Relaxed structures: HfNI on PbBi2Te4

In the stack, the two sheets are strained by up to about 3% to share a cell.

The stack (Bi6Hf8I8N8Pb3Te12), relaxed in r2SCAN+rVV10:
45
Lattice="7.524 0 0 3.762 6.516 0 0 0 36.0336" pbc="T T F"
Te 5.017 0 6.918
Te 1.254 2.172 6.918
Te 5.016 4.345 6.918
Bi 2.51 0 8.633
Bi 6.27 2.174 8.633
Bi 2.507 4.343 8.633
Te 0 0 10.69
Te 3.762 2.172 10.69
Te 7.524 4.344 10.687
Pb 5.017 0 12.667
Pb 1.254 2.172 12.667
Pb 5.016 4.345 12.667
Te 2.505 0.004 14.643
Te 6.268 2.168 14.645
Te 2.515 4.344 14.642
Bi 7.522 0.002 16.701
Bi 3.762 2.169 16.703
Bi 7.528 4.346 16.691
Te 8.768 2.183 18.417
Te 5.033 4.343 18.407
Te 8.772 6.507 18.422
I 7.832 4.512 22.143
I 2.201 1.247 22.164
I 5.96 1.265 22.156
I 4.059 4.517 22.176
Hf 4.072 2.341 24.332
Hf 7.834 2.342 24.33
Hf 5.953 5.6 24.331
Hf 9.714 5.6 24.331
N 0.31 0.172 24.714
N 4.075 0.168 24.712
N 2.187 3.426 24.713
N 5.954 3.429 24.713
N 4.071 2.341 26.432
N 7.832 2.342 26.433
N 5.953 5.601 26.433
N 9.716 5.598 26.433
Hf 0.309 0.17 26.816
Hf 4.072 0.169 26.816
Hf 2.189 3.427 26.816
Hf 5.953 3.428 26.816
I 2.19 1.256 28.986
I 5.951 1.255 28.986
I 4.071 4.513 28.986
I 7.833 4.514 28.986
